Relaxed structures: R-3 ZnPtF6(01-12) on F-43m SiC(110)

3 cells of ZnPtF6(01-12) on 6 of SiC(110), with [01-1-1] along [1-1-2]; the film is strained by +2.8% and −1.1% in the plane and +0.3% along its normal. The learned potential PET-MAD placed the film on the substrate, for up to three pairs of terminations. DFT then relaxed up to 6 Å on each side of the interface, with the rest of the substrate held and the rest of the film rigid, and the same atoms of each slab alone.

The interface (72 C, 90 F, 15 Pt, 72 Si and 15 Zn atoms), relaxed in r2SCAN+rVV10:
264
Lattice="3.0762 4.3503 0 -12.3046 8.7007 0 0 0 50.4" pbc="T T F"
C -0.002 1.129 7.19
C -6.155 5.48 7.19
C -3.079 5.479 7.19
C -0.002 5.479 7.19
C -9.231 9.83 7.19
C -6.155 9.83 7.19
Si -1.542 1.952 7.427
Si -7.694 6.303 7.427
Si -4.618 6.303 7.427
Si -1.542 6.303 7.427
Si -10.77 10.653 7.427
Si -7.694 10.653 7.427
Si -0.001 0.003 8.659
C -4.616 3.291 8.697
C -1.54 3.291 8.697
C 1.536 3.291 8.697
Si -6.154 4.353 8.659
Si -3.077 4.353 8.659
Si -0.001 4.353 8.659
C -10.768 7.641 8.697
C -7.692 7.641 8.697
C -4.616 7.641 8.697
Si -9.23 8.703 8.659
Si -6.154 8.703 8.659
C -0.002 1.085 10.241
C -6.154 5.435 10.241
C -3.078 5.435 10.241
C -0.002 5.435 10.241
C -9.23 9.785 10.241
C -6.154 9.785 10.241
Si -1.539 2.173 10.267
Si 1.537 2.173 10.267
Si -7.692 6.523 10.267
Si -4.616 6.523 10.267
Si -1.539 6.523 10.267
Si -7.692 10.873 10.267
Si -0.001 0.003 11.782
C -4.616 3.267 11.786
C -1.54 3.267 11.786
C 1.536 3.267 11.786
Si -6.153 4.353 11.782
Si -3.077 4.353 11.782
Si -0.001 4.353 11.782
C -10.768 7.617 11.786
C -7.692 7.617 11.786
C -4.616 7.617 11.786
Si -9.229 8.703 11.782
Si -6.153 8.703 11.782
C 0 1.088 13.32
Si -1.538 2.175 13.32
Si 1.538 2.175 13.32
C -6.152 5.438 13.32
C -3.076 5.438 13.32
C 0 5.438 13.32
Si -7.69 6.526 13.32
Si -4.614 6.526 13.32
Si -1.538 6.526 13.32
C -9.229 9.788 13.32
C -6.152 9.788 13.32
Si -7.69 10.876 13.32
Si 0 0 14.858
C -4.614 3.263 14.858
C -1.538 3.263 14.858
C 1.538 3.263 14.858
Si -6.152 4.35 14.858
Si -3.076 4.35 14.858
Si 0 4.35 14.858
C -10.767 7.613 14.858
C -7.69 7.613 14.858
C -4.614 7.613 14.858
Si -9.229 8.701 14.858
Si -6.152 8.701 14.858
C 0 1.088 16.396
Si -1.538 2.175 16.396
Si 1.538 2.175 16.396
C -6.152 5.438 16.396
C -3.076 5.438 16.396
C 0 5.438 16.396
Si -7.69 6.526 16.396
Si -4.614 6.526 16.396
Si -1.538 6.526 16.396
C -9.229 9.788 16.396
C -6.152 9.788 16.396
Si -7.69 10.876 16.396
Si 0 0 17.935
C -4.614 3.263 17.935
C -1.538 3.263 17.935
C 1.538 3.263 17.935
Si -6.152 4.35 17.935
Si -3.076 4.35 17.935
Si 0 4.35 17.935
C -10.767 7.613 17.935
C -7.69 7.613 17.935
C -4.614 7.613 17.935
Si -9.229 8.701 17.935
Si -6.152 8.701 17.935
C 0.003 1.086 19.479
Si -1.535 2.176 19.465
C -6.155 5.436 19.48
C -3.081 5.437 19.481
C 0.003 5.443 19.455
Si -7.685 6.53 19.474
Si -4.617 6.525 19.501
Si -1.542 6.522 19.458
C -9.226 9.789 19.469
C -6.144 9.788 19.485
Si -10.763 10.875 19.472
Si -7.687 10.876 19.479
C -1.531 3.272 20.985
C 1.544 3.268 21.01
Si -6.149 4.349 21.022
Si -3.086 4.336 21.02
Si 0.007 4.355 20.982
C -10.761 7.613 21.018
C -7.681 7.619 20.999
C -1.549 7.601 20.974
Si -12.297 8.703 21.022
Si -9.221 8.7 21.002
Si -6.15 8.71 21.038
C -4.615 7.611 21.079
C 0.026 5.471 22.486
Si -1.54 6.489 22.511
C -9.233 9.794 22.534
Si -10.766 10.863 22.537
C 0.004 1.099 22.568
Si -1.515 2.203 22.554
C -6.161 5.439 22.571
C -3.085 5.413 22.59
Si -7.672 6.556 22.579
C -6.136 9.836 22.585
Si -7.698 10.889 22.583
Si -4.613 6.488 22.662
C -4.611 3.279 23.889
C -1.497 3.376 23.959
C 1.528 3.354 24.019
Si -0.015 4.37 23.957
C -7.675 7.744 23.962
Si -9.235 8.622 23.996
Si -3.019 8.611 24.03
Si -6.152 8.682 24.039
Si -3.079 4.202 24.081
C -10.785 7.65 24.097
Si -12.282 8.703 24.088
C -4.612 7.681 24.19
F 0.187 5.41 25.241
F 1.388 2.743 25.312
F -5.829 5.201 25.306
F -9.309 9.692 25.258
F -0.083 0.777 25.481
F -3.224 4.944 25.527
F -5.838 9.381 25.61
Pt -7.862 10.973 25.866
F -6.924 7.033 26.362
F -1.822 6.845 26.515
Pt -5.087 7.717 26.56
F -9.585 7.749 26.708
F -1.513 2.487 27.137
Zn -4.661 4.29 27.115
Pt -0.655 5.353 27.124
F -3.546 8.617 27.375
F -4.424 6.149 27.514
F 0.671 4.013 27.573
F -7.898 9.824 27.591
Zn 0.165 2.136 27.828
Zn -7.973 7.966 27.86
F -6.087 7.918 28.672
F -10.412 10.63 28.658
F -0.219 0.429 28.841
F -1.735 5.146 28.754
F -8.388 6.324 28.829
F -4.172 3.518 28.865
F -9.812 8.259 29.905
F -1.66 2.466 29.978
F -5.787 5.379 29.996
F -3.629 7.17 30.013
F 0.467 4.194 30.122
F -7.754 10.028 30.11
Zn -5.573 7.315 30.529
Zn -9.739 10.245 30.45
Pt -0.96 0.746 30.602
Pt -5.054 3.673 30.597
Zn -1.488 4.402 30.572
Pt -9.165 6.556 30.603
F 0.685 1.639 31.142
F -3.417 4.539 31.142
F -7.518 7.439 31.142
F -1.252 6.312 31.17
F -5.354 9.212 31.17
F -9.455 12.112 31.17
F -0.983 3.76 32.412
F 1.335 5.343 32.354
F -5.084 6.66 32.412
F -2.766 8.243 32.354
F -9.186 9.56 32.412
F -6.868 11.143 32.354
F 1.616 2.802 33.606
F -3.398 3.122 33.633
F -2.486 5.702 33.606
F -7.499 6.022 33.633
F -6.588 8.603 33.606
F -11.601 8.922 33.633
Pt -1.75 4.001 34.193
Zn 1.839 4.728 34.195
Pt -5.851 6.901 34.193
Zn -2.262 7.628 34.195
Pt -9.953 9.801 34.193
Zn -6.364 10.528 34.195
F -1.012 2.301 34.786
F -0.1 4.878 34.758
F -5.114 5.201 34.786
F -4.202 7.778 34.758
F -9.215 8.101 34.786
F -8.303 10.679 34.758
F 2.333 4.099 36.028
F -2.526 4.232 35.97
F -1.768 7 36.028
F -6.628 7.132 35.97
F -5.87 9.9 36.028
F -10.729 10.032 35.97
F -2.246 1.692 37.222
F -0.081 3.461 37.249
F -6.348 4.592 37.222
F -4.183 6.361 37.249
F -10.449 7.492 37.222
F -8.285 9.262 37.249
Zn -2.011 3.601 37.837
Pt 1.566 4.339 37.793
Zn -6.113 6.501 37.837
Pt -2.536 7.239 37.793
Zn -10.215 9.401 37.837
Pt -6.637 10.139 37.793
F 0.142 0.849 38.373
F -3.96 3.75 38.373
F -1.802 5.531 38.39
F -8.061 6.65 38.373
F -5.904 8.432 38.39
F -10.005 11.332 38.39
F 0.752 4.605 39.544
F -3.35 7.505 39.544
F -7.451 10.405 39.544
F -1.546 2.962 39.681
F -5.647 5.862 39.681
F -9.749 8.762 39.681
F 1.084 2.036 41.006
F -3.017 4.936 41.006
F -0.912 6.692 40.987
F -7.119 7.836 41.006
F -5.013 9.592 40.987
F -9.115 12.492 40.987
Zn 1.241 3.975 41.336
Zn -2.861 6.875 41.336
Zn -6.963 9.775 41.336
Pt -2.306 3.188 41.512
Pt -6.408 6.088 41.512
Pt -10.509 8.988 41.512
F -1.596 1.448 42.046
F -5.698 4.348 42.046
F -9.799 7.248 42.046
F -0.614 4.005 42.06
F -4.716 6.905 42.06
F -8.818 9.805 42.06
F -3.023 3.416 43.244
F -7.125 6.317 43.244
F -11.226 9.217 43.244

The strained slab of R-3 ZnPtF6(01-12) alone (90 F, 15 Pt and 15 Zn atoms), relaxed in r2SCAN+rVV10:
120
Lattice="3.0762 4.3503 0 -12.3046 8.7007 0 0 0 32" pbc="T T F"
F -0.248 4.696 6.957
F -4.35 7.596 6.957
F -8.452 10.496 6.957
F -2.652 4.096 8.148
F -6.754 6.997 8.148
F -10.855 9.897 8.148
F 2.431 3.753 8.168
F -1.671 6.654 8.168
F -5.772 9.554 8.168
Pt -0.961 4.911 8.694
Pt -5.063 7.812 8.694
Pt -9.164 10.711 8.694
Zn -0.401 1.224 8.872
Zn -4.503 4.124 8.871
Zn -8.604 7.024 8.872
F -0.247 3.159 9.185
F 0.727 5.75 9.211
F -4.348 6.06 9.185
F -3.375 8.65 9.211
F -8.45 8.96 9.185
F -7.476 11.551 9.212
F -1.715 5.124 10.529
F -5.816 8.024 10.529
F -9.918 10.924 10.529
F 0.096 0.591 10.66
F -4.006 3.491 10.66
F -8.107 6.392 10.66
F -1.449 2.559 11.81
F 0.709 4.347 11.828
F -5.551 5.46 11.81
F -3.392 7.248 11.828
F -9.652 8.36 11.81
F -7.494 10.148 11.828
Pt -0.718 0.854 12.404
Pt -4.819 3.754 12.404
Zn -1.242 4.494 12.357
Pt -8.921 6.654 12.404
Zn -5.344 7.394 12.357
Zn -9.445 10.295 12.357
F 0.927 1.729 12.95
F -3.175 4.629 12.95
F -1.011 6.402 12.978
F -7.277 7.53 12.95
F -5.112 9.303 12.978
F -9.214 12.203 12.978
F -1.5 1.083 14.162
F -0.741 3.851 14.22
F -5.601 3.983 14.162
F -4.843 6.751 14.22
F -9.703 6.883 14.162
F -8.944 9.651 14.22
F 1.857 2.893 15.414
F -3.156 3.212 15.441
F -2.244 5.793 15.414
F -7.258 6.112 15.441
F -6.346 8.693 15.414
F -11.359 9.013 15.441
Pt -1.508 4.091 16.001
Zn 2.081 4.819 16.003
Pt -5.61 6.992 16.001
Zn -2.021 7.719 16.003
Pt -9.711 9.892 16.001
Zn -6.122 10.619 16.003
F -0.771 2.392 16.594
F 0.141 4.969 16.566
F -4.872 5.292 16.594
F -3.96 7.869 16.566
F -8.974 8.192 16.594
F -8.062 10.769 16.566
F 2.575 4.19 17.836
F -2.285 4.322 17.778
F -1.527 7.09 17.836
F -6.386 7.223 17.778
F -5.628 9.99 17.836
F -10.488 10.123 17.778
F -2.005 1.782 19.03
F -6.106 4.682 19.03
F -10.208 7.583 19.03
F 0.16 3.552 19.057
F -3.942 6.452 19.057
F -8.043 9.352 19.057
Zn -1.77 3.692 19.645
Pt 1.807 4.429 19.601
Zn -5.872 6.592 19.645
Pt -2.295 7.33 19.601
Zn -9.973 9.492 19.645
Pt -6.396 10.23 19.601
F 0.383 0.94 20.18
F -3.718 3.84 20.18
F -1.561 5.622 20.198
F -7.82 6.74 20.18
F -5.662 8.522 20.198
F -9.764 11.422 20.198
F 0.993 4.695 21.352
F -3.108 7.596 21.352
F -7.21 10.496 21.352
F -1.304 3.052 21.489
F -5.406 5.953 21.489
F -9.507 8.853 21.489
F 1.326 2.126 22.814
F -2.776 5.027 22.814
F -0.67 6.782 22.794
F -6.877 7.927 22.814
F -4.772 9.683 22.794
F -8.873 12.583 22.794
Zn 1.482 4.065 23.144
Zn -2.62 6.965 23.144
Zn -6.721 9.866 23.144
Pt -2.065 3.278 23.32
Pt -6.166 6.178 23.32
Pt -10.268 9.079 23.32
F -1.355 1.538 23.854
F -0.373 4.096 23.868
F -5.456 4.439 23.854
F -4.475 6.996 23.868
F -9.558 7.339 23.854
F -8.576 9.896 23.868
F -2.782 3.507 25.052
F -6.883 6.407 25.052
F -10.985 9.307 25.052
